Relaxed structures from a DFT study of these cases:
- tricarbonyl(cycloheptatriene)molybdenum adsorbed on AlN(0001), with NH2 on three in four of the top Al atoms and NH3 on the rest
- the reaction Mo(cht)(CO)3 → Mo(cht)(CO)2* + CO (Mo(cht)(CO)3 = tricarbonyl(cycloheptatriene)molybdenum) on AlN(0001), with NH2 on three in four of the top Al atoms and NH3 on the rest
- the reaction N-H* + Mo(cht)(CO)3 → N-Mo(CO)3(cht·H)* (Mo(cht)(CO)3 = tricarbonyl(cycloheptatriene)molybdenum) on AlN(0001), with NH2 on three in four of the top Al atoms and NH3 on the rest

They can include metastable forms and reference structures, such as a clean host or a free molecule. Learned potentials proposed many of the starting structures, and made any amorphous part.

A slab (Al48C10H44MoN60O3), relaxed in r2SCAN+rVV10 with the first 57 atoms held:
166
Lattice="10.7517 0 0 -5.3759 9.3113 0 0 0 32.5" pbc="T T F"
H 1.787 0.009 6
H -0.886 1.552 6
H 1.786 3.095 6
H 7.163 3.113 6
H 4.49 4.656 6
H 1.787 6.216 6
H 7.163 6.199 6
H -0.885 7.759 6
H 1.787 9.303 6
N 7.169 0.002 7.022
N 4.48 1.552 7.023
N 9.854 1.552 7.022
N 1.793 3.106 7.022
N 7.169 3.103 7.022
N -0.896 4.656 7.023
N 4.478 4.656 7.022
N -3.583 6.209 7.023
N 1.793 6.206 7.022
N -0.897 7.76 7.023
N 4.48 7.759 7.023
N -3.583 9.31 7.023
Al 3.621 0.063 7.587
Al 0.896 1.552 7.617
Al 6.199 1.552 7.587
Al 3.62 3.04 7.587
Al -1.755 3.167 7.587
Al 0.823 4.656 7.587
Al 6.272 4.656 7.617
Al -1.755 6.144 7.587
Al 3.62 6.271 7.587
Al 0.896 7.76 7.617
Al 6.199 7.759 7.587
Al 3.621 9.248 7.587
N 3.584 0 9.482
N 8.96 0 9.482
N 0.896 1.552 9.482
N 6.272 1.552 9.482
N -1.792 3.104 9.482
N 3.584 3.104 9.482
N 0.896 4.656 9.482
N 6.272 4.656 9.482
N -1.792 6.208 9.482
N 3.584 6.208 9.482
N -4.48 7.759 9.482
N 0.896 7.759 9.482
Al 1.792 0 10.07
Al 7.168 0 10.07
Al -0.896 1.552 10.07
Al 4.48 1.552 10.07
Al 1.792 3.104 10.07
Al 7.168 3.104 10.07
Al -0.896 4.656 10.07
Al 4.48 4.656 10.07
Al -3.584 6.208 10.07
Al 1.792 6.208 10.07
Al -0.896 7.759 10.07
Al 4.48 7.759 10.07
N 1.79 0.007 11.945
N 7.162 6.203 11.946
N -0.89 7.757 11.946
N 7.164 0 11.952
N -0.893 1.549 11.952
N 4.481 1.555 11.958
N 1.787 3.103 11.951
N 7.169 3.108 11.952
N -0.894 4.653 11.957
N 4.483 4.652 11.951
N 1.794 6.213 11.95
N 4.478 7.759 11.958
Al -1.798 6.21 12.549
Al 8.953 0.003 12.568
Al 0.895 1.554 12.583
Al 6.278 1.557 12.568
Al 3.576 3.108 12.567
Al 8.96 3.096 12.568
Al 0.904 4.661 12.566
Al 6.27 4.653 12.584
Al 3.586 6.199 12.567
Al -4.474 7.763 12.553
Al 0.899 7.759 12.579
Al -1.793 9.307 12.551
N -1.804 6.209 14.423
N -4.47 7.767 14.429
N -1.791 9.302 14.425
N 0.896 1.553 14.461
N 6.275 1.565 14.454
N -1.783 3.095 14.453
N 3.564 3.101 14.451
N 0.903 4.676 14.45
N 6.27 4.653 14.463
N 3.597 6.194 14.452
N 0.898 7.759 14.456
N 3.571 9.306 14.453
Al 4.473 1.548 14.97
Al -0.897 4.664 14.967
Al -0.899 7.749 15.045
Al 4.489 7.757 14.972
Al 1.8 0.005 15.065
Al 7.152 0.005 15.088
Al 9.859 1.536 15.091
Al 1.769 3.111 15.087
Al 7.181 3.113 15.098
Al 4.484 4.632 15.09
Al 1.81 6.226 15.084
Al 7.159 6.211 15.059
N 1.882 0.083 16.929
N 6.995 0.051 16.938
N 9.898 1.374 16.93
N 4.422 1.494 16.905
N 1.581 3.162 16.926
N 7.301 3.217 16.941
N 4.55 4.463 16.929
N -0.921 4.747 16.899
N 7.076 6.243 16.927
N 1.942 6.374 16.928
N -0.87 7.675 16.911
N 4.588 7.75 16.905
H 5.214 0.925 17.228
H 3.523 1.051 17.188
H -1.81 4.347 17.223
H 7.111 5.276 17.246
H -0.86 5.743 17.183
H 5.428 7.203 17.183
H -0.024 8.182 17.179
H 4.688 8.73 17.209
H 1.041 0.561 17.251
H 4.508 2.453 17.257
H -0.136 4.194 17.26
H -2.847 6.667 17.329
H 3.726 7.345 17.28
H -1.619 8.233 17.311
H 7.203 0.92 17.409
H 9.062 1.12 17.433
H 1.829 4.012 17.411
H 2.575 5.747 17.405
H -3.547 8.489 17.383
H 2.017 8.58 17.443
H -0.344 2.067 17.462
H 1.869 2.382 17.501
H 7.971 2.669 17.459
H 6.449 3.329 17.475
H 3.719 4.24 17.458
H 5.109 5.099 17.482
H 1.109 6.47 17.494
H -1.765 7.036 19.23
H 0.368 7.944 19.29
O -1.141 2.986 19.697
O 2.725 4.577 19.715
C -0.696 3.904 20.243
C -1.313 7.074 20.214
C -0.021 7.615 20.247
C 1.762 4.922 20.261
H -2.883 5.839 20.957
H 1.926 7.849 21.086
Mo 0.103 5.445 21.17
C -2.031 6.431 21.275
C 0.893 7.652 21.352
C -1.668 6.368 22.605
C 0.59 4.261 22.679
C 0.621 7.317 22.663
H -2.251 5.71 23.239
H -1.174 8.373 23.238
H 1.469 7.252 23.335
C -0.755 7.36 23.284
O 0.86 3.613 23.594
H -0.672 7.096 24.337

A slab (Al48C10H44MoN60O3), relaxed in r2SCAN+rVV10 with the first 57 atoms held:
166
Lattice="10.7517 0 0 -5.3759 9.3113 0 0 0 32.5" pbc="T T F"
H 1.787 0.009 6
H -0.886 1.552 6
H 1.786 3.095 6
H 7.163 3.113 6
H 4.49 4.656 6
H 1.787 6.216 6
H 7.163 6.199 6
H -0.885 7.759 6
H 1.787 9.303 6
N 7.169 0.002 7.022
N 4.48 1.552 7.023
N 9.854 1.552 7.022
N 1.793 3.106 7.022
N 7.169 3.103 7.022
N -0.896 4.656 7.023
N 4.478 4.656 7.022
N -3.583 6.209 7.023
N 1.793 6.206 7.022
N -0.897 7.76 7.023
N 4.48 7.759 7.023
N -3.583 9.31 7.023
Al 3.621 0.063 7.587
Al 0.896 1.552 7.617
Al 6.199 1.552 7.587
Al 3.62 3.04 7.587
Al -1.755 3.167 7.587
Al 0.823 4.656 7.587
Al 6.272 4.656 7.617
Al -1.755 6.144 7.587
Al 3.62 6.271 7.587
Al 0.896 7.76 7.617
Al 6.199 7.759 7.587
Al 3.621 9.248 7.587
N 3.584 0 9.482
N 8.96 0 9.482
N 0.896 1.552 9.482
N 6.272 1.552 9.482
N -1.792 3.104 9.482
N 3.584 3.104 9.482
N 0.896 4.656 9.482
N 6.272 4.656 9.482
N -1.792 6.208 9.482
N 3.584 6.208 9.482
N -4.48 7.759 9.482
N 0.896 7.759 9.482
Al 1.792 0 10.07
Al 7.168 0 10.07
Al -0.896 1.552 10.07
Al 4.48 1.552 10.07
Al 1.792 3.104 10.07
Al 7.168 3.104 10.07
Al -0.896 4.656 10.07
Al 4.48 4.656 10.07
Al -3.584 6.208 10.07
Al 1.792 6.208 10.07
Al -0.896 7.759 10.07
Al 4.48 7.759 10.07
N 1.793 0.006 11.947
N 1.791 3.099 11.949
N 4.483 4.654 11.948
N 7.166 6.205 11.944
N -0.886 7.759 11.948
N -0.892 1.545 11.954
N 4.481 1.554 11.963
N 7.163 3.105 11.951
N -0.899 4.653 11.951
N 1.789 6.214 11.955
N 4.478 7.765 11.957
N 1.79 9.31 11.952
Al 8.95 0.003 12.577
Al 6.278 1.55 12.573
Al 0.898 1.552 12.584
Al 3.58 3.11 12.571
Al 8.956 3.095 12.558
Al 0.897 4.652 12.552
Al 6.271 4.657 12.578
Al -1.794 6.213 12.554
Al 3.588 6.204 12.556
Al -4.473 7.762 12.553
Al 0.898 7.768 12.588
Al -1.792 9.303 12.56
N 8.958 3.09 14.433
N 0.888 4.653 14.428
N -1.789 6.215 14.428
N 3.593 6.205 14.432
N -4.472 7.765 14.427
N -1.787 9.296 14.437
N 6.28 1.542 14.463
N 0.9 1.552 14.463
N 3.577 3.107 14.46
N 6.271 4.662 14.451
N 0.908 7.773 14.48
N 3.562 9.306 14.474
Al 4.479 1.545 14.978
Al -0.908 4.651 14.964
Al 1.797 6.2 15.024
Al 4.489 7.753 14.978
Al 1.8 0 15.065
Al 7.163 0.008 15.127
Al -0.893 1.546 15.079
Al 1.778 3.11 15.095
Al 7.171 3.113 15.081
Al 4.485 4.65 15.086
Al -3.581 6.211 15.06
Al -0.889 7.755 15.086
N 1.903 0.072 16.922
O 7.15 0.216 16.926
N 9.916 1.411 16.918
N 4.393 1.468 16.896
N 1.637 3.109 16.945
N 7.227 3.261 16.915
N -0.969 4.638 16.898
N 4.501 4.72 16.919
N 1.923 6.134 16.864
N 7.125 6.276 16.921
N -0.807 7.647 16.932
N 4.645 7.814 16.903
H 3.504 0.963 17.138
H 2.788 5.623 17.079
H -0.163 4.101 17.245
H -1.864 4.169 17.161
H -0.961 5.614 17.236
H 5.537 7.336 17.154
H 4.686 8.822 17.157
H 1.058 0.49 17.304
H 5.18 0.991 17.334
H -0.2 2.077 17.344
H 4.356 2.387 17.323
H 6.339 3.607 17.268
H 7.158 5.336 17.307
H -2.795 6.715 17.303
H 0.118 7.714 17.336
H 9.047 1.452 17.431
H 1.867 2.24 17.413
H 5.192 5.288 17.39
H 1.17 5.686 17.368
H 3.891 7.388 17.429
H -3.403 8.492 17.397
H 7.41 2.434 17.47
H 2.103 3.837 17.466
H -1.403 8.206 17.527
H 4.07 4.146 17.624
H 2.064 7.319 17.877
C 7.206 0.054 18.243
N 2.105 8.119 18.601
H -1.233 2.963 19.247
H 9.932 0.648 19.425
O 4.442 3.072 19.415
C 5.408 2.417 19.58
H 2.099 7.921 19.589
Mo 6.917 1.348 20.046
C 9.023 2.455 20.065
C 9.358 1.071 20.245
H 7.953 4.238 20.445
C 5.46 0.103 20.467
O -0.812 8.726 20.731
C 8.095 3.221 20.798
H 3.88 8.476 21.098
C 8.954 0.2 21.221
C 7.211 2.797 21.824
H 6.434 3.505 22.093
C 7.121 1.483 22.314
C 8.322 0.584 22.53
H 6.271 1.289 22.96
H 2.613 8.988 23.035
H 9.057 1.062 23.193

A slab (Al48C10H44MoN60O3), relaxed in r2SCAN+rVV10 with the first 57 atoms held:
166
Lattice="10.7517 0 0 -5.3759 9.3113 0 0 0 32.5" pbc="T T F"
H 1.787 0.009 6
H -0.886 1.552 6
H 1.786 3.095 6
H 7.163 3.113 6
H 4.49 4.656 6
H 1.787 6.216 6
H 7.163 6.199 6
H -0.885 7.759 6
H 1.787 9.303 6
N 7.169 0.002 7.022
N 4.48 1.552 7.023
N 9.854 1.552 7.022
N 1.793 3.106 7.022
N 7.169 3.103 7.022
N -0.896 4.656 7.023
N 4.478 4.656 7.022
N -3.583 6.209 7.023
N 1.793 6.206 7.022
N -0.897 7.76 7.023
N 4.48 7.759 7.023
N -3.583 9.31 7.023
Al 3.621 0.063 7.587
Al 0.896 1.552 7.617
Al 6.199 1.552 7.587
Al 3.62 3.04 7.587
Al -1.755 3.167 7.587
Al 0.823 4.656 7.587
Al 6.272 4.656 7.617
Al -1.755 6.144 7.587
Al 3.62 6.271 7.587
Al 0.896 7.76 7.617
Al 6.199 7.759 7.587
Al 3.621 9.248 7.587
N 3.584 0 9.482
N 8.96 0 9.482
N 0.896 1.552 9.482
N 6.272 1.552 9.482
N -1.792 3.104 9.482
N 3.584 3.104 9.482
N 0.896 4.656 9.482
N 6.272 4.656 9.482
N -1.792 6.208 9.482
N 3.584 6.208 9.482
N -4.48 7.759 9.482
N 0.896 7.759 9.482
Al 1.792 0 10.07
Al 7.168 0 10.07
Al -0.896 1.552 10.07
Al 4.48 1.552 10.07
Al 1.792 3.104 10.07
Al 7.168 3.104 10.07
Al -0.896 4.656 10.07
Al 4.48 4.656 10.07
Al -3.584 6.208 10.07
Al 1.792 6.208 10.07
Al -0.896 7.759 10.07
Al 4.48 7.759 10.07
N 1.79 0.005 11.947
N -0.89 1.552 11.948
N 7.165 3.109 11.948
N 7.164 6.204 11.948
N -0.891 7.757 11.948
N 1.79 9.306 11.948
N 4.479 1.553 11.956
N 1.789 3.103 11.953
N -0.894 4.656 11.956
N 4.482 4.655 11.954
N 1.792 6.209 11.954
N 4.48 7.758 11.957
Al 8.958 0.005 12.558
Al 0.898 1.553 12.583
Al 6.278 1.552 12.555
Al 3.58 3.108 12.569
Al 8.957 3.099 12.557
Al 0.901 4.657 12.571
Al 6.27 4.657 12.583
Al -1.797 6.21 12.558
Al 3.583 6.203 12.573
Al -4.474 7.762 12.56
Al 0.898 7.757 12.58
Al -1.794 9.306 12.556
N 8.958 0.007 14.435
N 6.279 1.551 14.432
N 8.955 3.098 14.434
N -1.802 6.208 14.436
N -4.471 7.767 14.438
N -1.79 9.302 14.434
N 0.9 1.554 14.463
N 3.578 3.102 14.455
N 0.896 4.662 14.46
N 6.269 4.658 14.463
N 3.589 6.205 14.462
N 0.898 7.756 14.46
Al 4.486 1.545 14.969
Al -0.907 4.652 14.981
Al 4.485 7.77 14.98
Al 1.799 0.008 15.072
Al 7.168 0.002 15.067
Al -0.897 1.553 15.075
Al 1.784 3.106 15.093
Al 7.169 3.103 15.072
Al 4.484 4.646 15.093
Al 1.797 6.214 15.094
Al 7.158 6.209 15.073
Al -0.893 7.749 15.056
N 1.889 0.067 16.937
N 4.522 1.479 16.909
N 9.88 1.503 16.936
N 1.669 3.145 16.931
N 7.199 3.155 16.933
N 4.504 4.503 16.937
N -1.014 4.667 16.918
N 1.878 6.311 16.939
N 7.068 6.259 16.934
N -0.89 7.673 16.923
N 4.553 7.844 16.915
N 1.746 9.307 16.936
H 5.367 0.95 17.19
H 3.659 1.008 17.23
H -0.065 2.051 17.238
H 6.317 3.571 17.236
H -1.907 4.206 17.187
H -0.998 5.648 17.237
H 5.4 7.338 17.228
H 1.848 8.323 17.203
H 4.595 8.843 17.195
H 1.118 0.587 17.342
H 4.58 2.433 17.276
H -0.241 4.146 17.332
H 3.722 7.42 17.327
H -0.047 8.099 17.293
H -1.642 8.244 17.298
H 7.936 0.438 17.35
H 9.101 1.971 17.384
H 7.204 2.247 17.384
H 1.719 4.029 17.416
H 3.643 4.178 17.359
H 6.993 5.338 17.351
H 2.589 5.777 17.417
H -2.851 6.651 17.361
H -3.575 8.461 17.363
H 2.007 2.417 17.544
H 4.908 5.204 17.542
H 1.058 6.357 17.529
H 0.83 9.128 19.198
H -1.094 7.799 19.383
O 3.864 6.315 19.657
O 0.445 4.078 19.828
C 2.884 6.52 20.24
C 0.571 8.802 20.203
C -0.582 8.011 20.315
C 0.696 5.073 20.366
H 7.863 0.161 20.854
Mo 1.202 6.768 21.223
C 1.539 9.093 21.221
H -1.808 6.547 21.262
C -1.072 7.317 21.47
C 1.445 8.805 22.569
C 1.984 5.768 22.743
C -0.599 7.416 22.763
H 2.338 8.96 23.163
H 4.899 0.203 23.255
C 0.144 8.611 23.309
H -0.985 6.7 23.478
O 2.414 5.223 23.663
H 0.362 8.436 24.361

A slab (Al48C10H44MoN60O3), relaxed in r2SCAN+rVV10 with the first 57 atoms held:
166
Lattice="10.7517 0 0 -5.3759 9.3113 0 0 0 32.5" pbc="T T F"
H 1.787 0.009 6
H -0.886 1.552 6
H 1.786 3.095 6
H 7.163 3.113 6
H 4.49 4.656 6
H 1.787 6.216 6
H 7.163 6.199 6
H -0.885 7.759 6
H 1.787 9.303 6
N 7.169 0.002 7.022
N 4.48 1.552 7.023
N 9.854 1.552 7.022
N 1.793 3.106 7.022
N 7.169 3.103 7.022
N -0.896 4.656 7.023
N 4.478 4.656 7.022
N -3.583 6.209 7.023
N 1.793 6.206 7.022
N -0.897 7.76 7.023
N 4.48 7.759 7.023
N -3.583 9.31 7.023
Al 3.621 0.063 7.587
Al 0.896 1.552 7.617
Al 6.199 1.552 7.587
Al 3.62 3.04 7.587
Al -1.755 3.167 7.587
Al 0.823 4.656 7.587
Al 6.272 4.656 7.617
Al -1.755 6.144 7.587
Al 3.62 6.271 7.587
Al 0.896 7.76 7.617
Al 6.199 7.759 7.587
Al 3.621 9.248 7.587
N 3.584 0 9.482
N 8.96 0 9.482
N 0.896 1.552 9.482
N 6.272 1.552 9.482
N -1.792 3.104 9.482
N 3.584 3.104 9.482
N 0.896 4.656 9.482
N 6.272 4.656 9.482
N -1.792 6.208 9.482
N 3.584 6.208 9.482
N -4.48 7.759 9.482
N 0.896 7.759 9.482
Al 1.792 0 10.07
Al 7.168 0 10.07
Al -0.896 1.552 10.07
Al 4.48 1.552 10.07
Al 1.792 3.104 10.07
Al 7.168 3.104 10.07
Al -0.896 4.656 10.07
Al 4.48 4.656 10.07
Al -3.584 6.208 10.07
Al 1.792 6.208 10.07
Al -0.896 7.759 10.07
Al 4.48 7.759 10.07
N 1.791 0.008 11.945
N 7.163 6.202 11.945
N -0.89 7.756 11.946
N 7.162 -0.001 11.951
N -0.892 1.55 11.95
N 4.48 1.554 11.958
N 1.787 3.103 11.952
N 7.169 3.108 11.952
N -0.894 4.654 11.959
N 4.484 4.651 11.951
N 1.793 6.212 11.951
N 4.478 7.759 11.957
Al -4.472 7.762 12.548
Al 8.952 0.006 12.563
Al 0.896 1.554 12.583
Al 6.277 1.556 12.568
Al 3.576 3.106 12.568
Al 8.96 3.096 12.568
Al 0.903 4.661 12.568
Al 6.271 4.653 12.583
Al -1.797 6.211 12.555
Al 3.585 6.198 12.563
Al 0.897 7.76 12.581
Al -1.792 9.304 12.555
N 8.946 0.001 14.444
N -1.805 6.21 14.431
N 3.597 6.193 14.447
N -4.469 7.766 14.421
N -1.788 9.297 14.43
N 0.897 1.553 14.463
N 6.273 1.565 14.453
N -1.784 3.095 14.452
N 3.566 3.099 14.453
N 0.903 4.675 14.455
N 6.27 4.654 14.463
N 0.897 7.759 14.46
Al 4.489 7.764 14.948
Al 4.473 1.544 14.976
Al -0.9 4.661 14.971
Al 1.8 0.002 15.062
Al 7.154 0.007 15.089
Al 9.859 1.538 15.093
Al 1.771 3.109 15.09
Al 7.179 3.111 15.094
Al 4.484 4.632 15.085
Al 1.809 6.227 15.079
Al 7.157 6.213 15.061
Al -0.896 7.748 15.066
N 7.004 0.041 16.929
N 1.877 0.072 16.921
N 9.888 1.376 16.933
N 4.418 1.454 16.908
N 1.595 3.153 16.929
N 7.289 3.222 16.937
N 4.526 4.456 16.928
N -0.938 4.728 16.904
N 7.052 6.229 16.932
N 1.968 6.359 16.929
N -0.855 7.628 16.931
N 4.566 7.763 16.873
H 5.394 7.201 17.149
H 5.208 0.872 17.215
H 3.515 1.009 17.181
H -1.834 4.328 17.214
H 7.087 5.252 17.226
H -0.871 5.727 17.188
H 3.684 7.362 17.213
H -0.021 8.125 17.242
H 4.67 8.736 17.195
H 1.042 0.546 17.259
H 4.51 2.396 17.293
H -0.16 4.166 17.263
H 2.593 5.678 17.34
H 9.047 1.117 17.427
H 1.78 4.005 17.436
H 3.696 4.154 17.418
H -2.876 6.638 17.361
H -1.612 8.122 17.391
H -3.529 8.482 17.383
H 7.173 0.885 17.454
H -0.344 2.054 17.475
H 1.843 2.371 17.519
H 7.921 2.628 17.454
H 6.424 3.322 17.452
H 5.061 5.08 17.516
H 1.137 6.436 17.502
H 1.967 8.555 17.452
H 6.046 6.71 19.141
H 3.694 6.577 19.19
O 8.013 1.312 19.764
O 1.308 1.582 19.825
C 4.18 6.735 20.146
C 5.579 6.819 20.117
C 8.771 0.601 20.277
C 0.631 0.771 20.292
H -3.291 7.452 20.891
H 2.259 7.134 20.981
Mo 4.767 8.801 21.137
C 6.46 7.164 21.195
C 3.297 6.972 21.251
C 6.13 7.305 22.528
C 3.657 7.162 22.57
C 10.066 0.687 22.705
H 4.999 5.556 23.103
C 4.938 6.649 23.182
H 2.873 7.482 23.247
H -3.859 7.716 23.178
O -0.732 1.339 23.655
H 4.942 6.893 24.243

A slab (Al48C10H44MoN60O3), relaxed in r2SCAN+rVV10 with the first 57 atoms held:
166
Lattice="10.7517 0 0 -5.3759 9.3113 0 0 0 32.5" pbc="T T F"
H 1.787 0.009 6
H -0.886 1.552 6
H 1.786 3.095 6
H 7.163 3.113 6
H 4.49 4.656 6
H 1.787 6.216 6
H 7.163 6.199 6
H -0.885 7.759 6
H 1.787 9.303 6
N 7.169 0.002 7.022
N 4.48 1.552 7.023
N 9.854 1.552 7.022
N 1.793 3.106 7.022
N 7.169 3.103 7.022
N -0.896 4.656 7.023
N 4.478 4.656 7.022
N -3.583 6.209 7.023
N 1.793 6.206 7.022
N -0.897 7.76 7.023
N 4.48 7.759 7.023
N -3.583 9.31 7.023
Al 3.621 0.063 7.587
Al 0.896 1.552 7.617
Al 6.199 1.552 7.587
Al 3.62 3.04 7.587
Al -1.755 3.167 7.587
Al 0.823 4.656 7.587
Al 6.272 4.656 7.617
Al -1.755 6.144 7.587
Al 3.62 6.271 7.587
Al 0.896 7.76 7.617
Al 6.199 7.759 7.587
Al 3.621 9.248 7.587
N 3.584 0 9.482
N 8.96 0 9.482
N 0.896 1.552 9.482
N 6.272 1.552 9.482
N -1.792 3.104 9.482
N 3.584 3.104 9.482
N 0.896 4.656 9.482
N 6.272 4.656 9.482
N -1.792 6.208 9.482
N 3.584 6.208 9.482
N -4.48 7.759 9.482
N 0.896 7.759 9.482
Al 1.792 0 10.07
Al 7.168 0 10.07
Al -0.896 1.552 10.07
Al 4.48 1.552 10.07
Al 1.792 3.104 10.07
Al 7.168 3.104 10.07
Al -0.896 4.656 10.07
Al 4.48 4.656 10.07
Al -3.584 6.208 10.07
Al 1.792 6.208 10.07
Al -0.896 7.759 10.07
Al 4.48 7.759 10.07
N 1.791 0.007 11.945
N 7.163 6.202 11.946
N -0.889 7.756 11.946
N -0.894 1.55 11.952
N 4.481 1.555 11.957
N 1.786 3.104 11.95
N 7.169 3.109 11.952
N -0.895 4.654 11.959
N 4.484 4.652 11.951
N 1.793 6.213 11.951
N 4.478 7.759 11.957
N 1.787 9.309 11.951
Al -1.791 9.304 12.55
Al 8.953 0.003 12.566
Al 0.894 1.554 12.578
Al 6.279 1.557 12.566
Al 3.576 3.108 12.565
Al 8.96 3.098 12.57
Al 0.902 4.662 12.568
Al 6.271 4.654 12.585
Al -1.798 6.211 12.556
Al 3.584 6.198 12.566
Al -4.474 7.761 12.551
Al 0.898 7.759 12.583
N 6.276 1.565 14.449
N 3.564 3.101 14.449
N -1.804 6.212 14.432
N -4.471 7.767 14.426
N -1.788 9.301 14.424
N 3.571 9.306 14.449
N 0.895 1.554 14.456
N -1.782 3.096 14.456
N 0.901 4.676 14.454
N 6.27 4.654 14.465
N 3.596 6.193 14.451
N 0.897 7.758 14.462
Al 1.802 0.005 15.048
Al 4.477 1.548 14.961
Al -0.899 4.665 14.977
Al 4.488 7.757 14.967
Al 7.153 0.004 15.088
Al 9.858 1.535 15.086
Al 1.767 3.11 15.081
Al 7.18 3.112 15.097
Al 4.484 4.633 15.087
Al 1.81 6.225 15.09
Al 7.159 6.213 15.067
Al -0.897 7.752 15.064
N 1.867 0.087 16.913
N 6.997 0.079 16.932
N 9.91 1.374 16.933
N 4.421 1.482 16.895
N 1.578 3.163 16.922
N 7.27 3.214 16.935
N 4.529 4.451 16.929
N -0.935 4.762 16.909
N 7.045 6.246 16.931
N 1.941 6.372 16.931
N -0.856 7.656 16.927
N 4.565 7.76 16.9
H 1.005 0.548 17.208
H 5.218 0.91 17.208
H 3.521 1.029 17.152
H -1.828 4.381 17.239
H 7.052 5.277 17.249
H -0.863 5.766 17.179
H 5.401 7.21 17.186
H -0.034 8.172 17.24
H 4.654 8.743 17.195
H 4.5 2.439 17.254
H -0.162 4.21 17.288
H 3.692 7.354 17.255
H -3.562 8.482 17.345
H 7.185 0.965 17.381
H 9.048 1.194 17.426
H -0.324 2.096 17.42
H 1.79 4.031 17.393
H 3.673 4.226 17.415
H 2.558 5.758 17.442
H -2.904 6.654 17.397
H -1.629 8.12 17.39
H 1.881 2.398 17.509
H 7.941 2.73 17.51
H 6.414 3.364 17.453
H 5.051 5.105 17.498
H 1.115 6.534 17.493
H 1.991 8.626 17.481
H 2.599 0.693 19.106
H -4.935 9.231 19.55
O -1.577 2.991 19.651
O 2.656 4.484 19.77
C 2.345 0.59 20.155
C -0.607 2.718 20.22
C 2.016 3.697 20.323
C 1.068 0.136 20.41
H 4.36 1.009 20.677
C 3.462 0.631 21.166
Mo 0.987 2.319 21.298
H -1.679 8.935 21.531
C 0.408 0.069 21.683
H 4.785 8.96 21.678
C 3.104 1.55 22.306
C 0.268 3.73 22.463
H 3.846 2.277 22.614
C 0.842 0.605 22.904
O -0.198 4.559 23.12
C 2.038 1.355 23.161
H 0.135 0.547 23.723
H 2.032 1.918 24.089
